Relaxed structures from a DFT study of the Σ7 (321)[-111] symmetric tilt grain boundary in CsCl-type IrAl

They can include metastable forms and reference structures, such as a clean host or a free molecule. Learned potentials proposed many of the starting structures, and made any amorphous part.

One form of the boundary (30 Al and 30 Ir atoms), relaxed in r2SCAN:
60
Lattice="5.1851 0 0 1.7284 6.4669 0 0 0 24.7556" pbc="T T T"
Ir 1.721 1.287 0.022
Al 4.307 1.287 0.005
Ir 3.444 3.603 0.839
Al 6.039 3.6 0.854
Ir 5.19 5.917 1.62
Al 2.604 5.915 1.687
Al 2.551 1.732 2.401
Ir 5.162 1.728 2.372
Ir 1.685 4.11 3.217
Al 4.308 4.083 3.267
Ir 3.467 6.34 4.08
Al 6.064 6.341 4.388
Al 0.816 2.169 4.668
Ir 3.436 2.197 4.658
Al 2.583 4.426 5.725
Ir 5.178 4.352 5.717
Al 4.337 1.908 6.901
Ir 1.709 2.136 6.928
Al 4.235 6.126 7.37
Ir 1.658 5.974 7.622
Al 2.65 3.816 8.454
Ir 5.202 3.795 8.485
Al 0.818 1.436 9.179
Ir 3.42 1.465 9.243
Al 6.054 5.648 9.997
Ir 3.465 5.654 10.014
Ir 1.72 3.319 10.847
Al 4.313 3.322 10.803
Al 2.586 1.018 11.632
Ir 5.177 1.019 11.621
Al 2.606 5.18 12.383
Ir 5.192 5.18 12.4
Al 0.874 2.867 13.232
Ir 3.469 2.864 13.217
Ir 1.724 0.55 13.998
Al 4.309 0.552 14.065
Ir 1.751 4.739 14.75
Al 4.362 4.735 14.779
Al 2.606 2.384 15.645
Ir 5.228 2.357 15.595
Ir 3.446 0.127 16.458
Al 0.849 0.125 16.766
Ir 3.477 4.27 17.036
Al 6.097 4.298 17.046
Al 4.33 2.041 18.103
Ir 1.736 2.115 18.095
Ir 5.204 4.331 19.306
Al 2.576 4.559 19.278
Al 2.679 0.341 19.748
Ir 5.256 0.492 19.999
Al 4.263 2.651 20.832
Ir 1.712 2.672 20.863
Ir 3.494 5.002 21.621
Al 6.096 5.031 21.557
Al 0.86 0.819 22.374
Ir 3.449 0.813 22.392
Al 2.601 3.145 23.181
Ir 5.193 3.148 23.225
Ir 1.737 5.447 23.999
Al 4.328 5.449 24.01

One form of the boundary (60 Al and 60 Ir atoms), relaxed in r2SCAN:
120
Lattice="6.9134 6.4669 0 -3.4567 6.4669 0 0 0 24.8041" pbc="T T T"
Ir -2.612 6.917 0.74
Al -0.012 6.918 0.818
Al 5.16 6.927 0.795
Ir 2.553 6.955 0.763
Ir 4.3 9.234 1.524
Al -0.013 2.757 1.625
Ir 2.602 2.773 1.59
Al 1.735 9.286 1.692
Ir -0.928 5.034 2.318
Ir 4.263 5.089 2.299
Al 1.653 5.01 2.366
Al 3.385 11.468 2.372
Al -1.703 7.391 3.118
Ir 6.009 7.394 3.133
Ir 0.891 7.424 3.167
Al 3.452 7.638 3.29
Ir 0.796 3.054 4.02
Al -0.044 9.573 4.431
Al -0.019 5.445 4.599
Al 5.167 5.445 4.559
Ir -2.614 5.606 4.591
Ir 2.571 5.606 4.568
Al 5.141 9.573 4.727
Ir 2.524 9.521 5.138
Al -1.733 7.638 5.869
Ir 0.824 7.394 6.025
Al 3.482 7.391 6.04
Ir 6.076 7.424 5.991
Al 1.657 5.001 6.786
Ir 4.258 5.034 6.84
Al 3.381 11.476 6.793
Ir -0.922 5.089 6.859
Al 0.007 2.819 7.466
Al 1.715 9.223 7.533
Ir 2.572 2.767 7.635
Ir 4.33 9.24 7.569
Al 5.173 6.918 8.34
Al -0.025 6.927 8.363
Ir 2.573 6.917 8.418
Ir -2.633 6.955 8.395
Al -1.756 4.63 9.188
Ir 0.847 4.616 9.206
Al 3.438 4.603 9.212
Ir 2.567 11.075 9.18
Al 3.464 8.776 9.949
Ir -0.874 2.326 9.97
Al 1.734 2.31 9.964
Ir 0.892 8.765 10.009
Al -0.002 0.013 10.758
Ir -0.864 6.467 10.78
Al 1.73 6.454 10.803
Ir 4.321 6.467 10.78
Ir 2.602 4.141 11.59
Al -0.006 4.157 11.596
Al 1.721 10.625 11.611
Ir 4.293 10.636 11.551
Al 5.204 8.33 12.348
Ir 0.882 1.85 12.354
Al 0.027 8.304 12.372
Ir 2.618 8.326 12.38
Ir 6.068 6.017 13.142
Al -1.703 6.006 13.198
Ir 0.904 5.979 13.165
Al 3.468 6.016 13.22
Ir -0.843 3.7 13.926
Ir 0.855 10.161 13.992
Al 3.47 10.177 14.027
Al 1.721 3.647 14.094
Ir -0.807 7.845 14.701
Ir 4.384 7.9 14.72
Al 0.072 1.466 14.774
Al 1.804 7.924 14.768
Ir -2.552 5.54 15.535
Al 5.16 5.543 15.52
Ir 2.566 5.51 15.57
Al 0.005 5.296 15.692
Ir 2.661 9.88 16.422
Al 3.501 3.361 16.833
Ir 0.885 7.328 16.97
Ir 6.071 7.328 16.993
Al -1.71 7.489 16.961
Al 3.475 7.489 17.001
Al -1.684 3.361 17.129
Ir 0.933 3.413 17.54
Al 5.19 5.296 18.271
Ir -2.619 5.51 18.393
Al -0.026 5.543 18.442
Ir 2.633 5.54 18.427
Al 0.076 1.457 19.195
Ir -0.801 7.9 19.242
Al 1.8 7.933 19.188
Ir 4.379 7.845 19.261
Al 1.742 3.71 19.935
Al 3.45 10.114 19.868
Ir -0.873 3.694 19.971
Ir 0.885 10.167 20.037
Al -1.717 6.016 20.742
Ir 0.883 6.017 20.82
Al 3.482 6.006 20.765
Ir 6.089 5.979 20.797
Ir 0.89 1.859 21.582
Al 0.018 8.33 21.614
Ir 2.61 8.317 21.608
Al 5.212 8.304 21.59
Al -0.007 4.158 22.351
Ir 2.564 4.169 22.411
Al 1.723 10.624 22.366
Ir 4.33 10.608 22.372
Ir -0.864 6.467 23.182
Al 1.726 6.48 23.205
Ir 4.321 6.467 23.182
Al 3.459 12.921 23.16
Ir -0.836 2.298 23.953
Al 1.735 2.309 24.013
Ir 0.855 8.792 23.992
Al 3.463 8.777 23.998
Al -1.747 4.603 24.75
Ir 0.839 4.608 24.782
Al 3.429 4.63 24.774
Ir 2.575 11.083 24.756

One form of the boundary (30 Al and 30 Ir atoms), relaxed in r2SCAN:
60
Lattice="5.1851 0 0 1.7284 6.4669 0 0 0 24.8117" pbc="T T T"
Ir 1.679 5.277 0.012
Al 4.27 5.273 0.005
Ir 1.654 1.122 0.791
Al 4.248 1.119 0.778
Ir 3.405 3.443 1.613
Al 6.012 3.447 1.659
Al 2.512 5.723 2.424
Ir 5.117 5.729 2.369
Al 2.477 1.583 3.147
Ir 5.083 1.607 3.139
Ir 1.605 3.931 4.132
Al 4.252 3.884 4.218
Ir 3.332 6.178 4.704
Al 5.929 6.218 4.775
Al 0.691 1.888 5.518
Ir 3.292 1.915 5.453
Ir 3.396 4.351 6.804
Al 6.001 4.364 6.787
Al 4.333 2.094 7.695
Ir 1.713 2.18 7.736
Al 4.337 6.298 8.102
Ir 1.72 6.242 8.401
Al 2.606 3.997 9.219
Ir 5.167 3.984 9.244
Al 0.873 1.63 10.015
Ir 3.477 1.641 10.048
Ir 3.515 5.818 10.823
Al 6.104 5.823 10.76
Ir 1.751 3.501 11.614
Al 4.345 3.493 11.617
Al 2.644 1.194 12.411
Ir 5.234 1.19 12.418
Al 2.666 5.348 13.184
Ir 5.26 5.345 13.196
Ir 3.508 3.024 14.019
Al 0.901 3.02 14.065
Ir 1.796 0.738 14.775
Al 4.402 0.744 14.83
Ir 1.83 4.86 15.545
Al 4.436 4.884 15.553
Ir 5.308 2.536 16.538
Al 2.662 2.583 16.624
Ir 3.582 0.289 17.11
Al 0.985 0.248 17.181
Ir 3.621 4.552 17.859
Al 6.223 4.579 17.924
Al 0.912 2.103 19.193
Ir 3.518 2.116 19.21
Ir 5.201 4.287 20.142
Al 2.58 4.373 20.101
Al 2.576 0.169 20.508
Ir 5.194 0.225 20.807
Ir 1.747 2.483 21.649
Al 4.307 2.469 21.624
Al 6.04 4.837 22.42
Ir 3.436 4.826 22.454
Al 0.81 0.644 23.166
Ir 3.399 0.649 23.229
Al 2.569 2.974 24.023
Ir 5.162 2.966 24.02

The cleaved cell (30 Al and 30 Ir atoms), relaxed in r2SCAN:
60
Lattice="5.1851 0 0 1.7284 6.4669 0 0 0 37.7556" pbc="T T F"
Al 4.255 1.92 7.148
Ir 1.676 1.887 7.282
Al 4.256 6.072 7.769
Ir 1.638 6.116 7.99
Al 2.584 3.837 8.487
Ir 5.14 3.829 8.681
Al 0.819 1.484 9.505
Ir 3.418 1.512 9.567
Ir 3.453 5.649 10.307
Al 6.035 5.648 10.265
Al 4.334 3.354 11.038
Ir 1.74 3.341 11.11
Al 2.579 1.026 11.904
Ir 5.173 1.033 11.904
Al 2.611 5.191 12.657
Ir 5.203 5.187 12.678
Al 0.891 2.878 13.486
Ir 3.486 2.876 13.491
Ir 1.734 0.559 14.272
Al 4.319 0.562 14.334
Ir 1.768 4.745 15.025
Al 4.376 4.744 15.051
Al 2.623 2.391 15.912
Ir 5.248 2.368 15.865
Ir 3.467 0.134 16.726
Al 0.872 0.13 17.012
Ir 3.497 4.271 17.312
Al 6.117 4.304 17.321
Al 4.353 2.033 18.372
Ir 1.756 2.112 18.368
Ir 5.22 4.33 19.58
Al 2.593 4.552 19.554
Al 2.696 0.338 20.021
Ir 5.273 0.489 20.28
Al 4.278 2.645 21.104
Ir 1.728 2.664 21.135
Al 6.114 5.024 21.834
Ir 3.514 4.998 21.893
Al 0.88 0.815 22.656
Ir 3.469 0.807 22.671
Al 2.615 3.137 23.451
Ir 5.21 3.137 23.494
Ir 1.755 5.443 24.268
Al 4.345 5.442 24.281
Ir 1.742 1.279 25.059
Al 4.329 1.282 25.063
Ir 3.451 3.59 25.849
Al 6.042 3.587 25.867
Ir 5.199 5.905 26.643
Al 2.609 5.914 26.717
Ir 5.182 1.735 27.435
Al 2.579 1.739 27.483
Al 4.283 4.041 28.25
Ir 1.696 4.069 28.186
Ir 3.418 6.385 29.07
Al 6.048 6.395 29.273
Ir 3.375 2.205 29.758
Al 0.805 2.16 29.977
Ir 5.141 4.441 30.472
Al 2.534 4.473 30.607
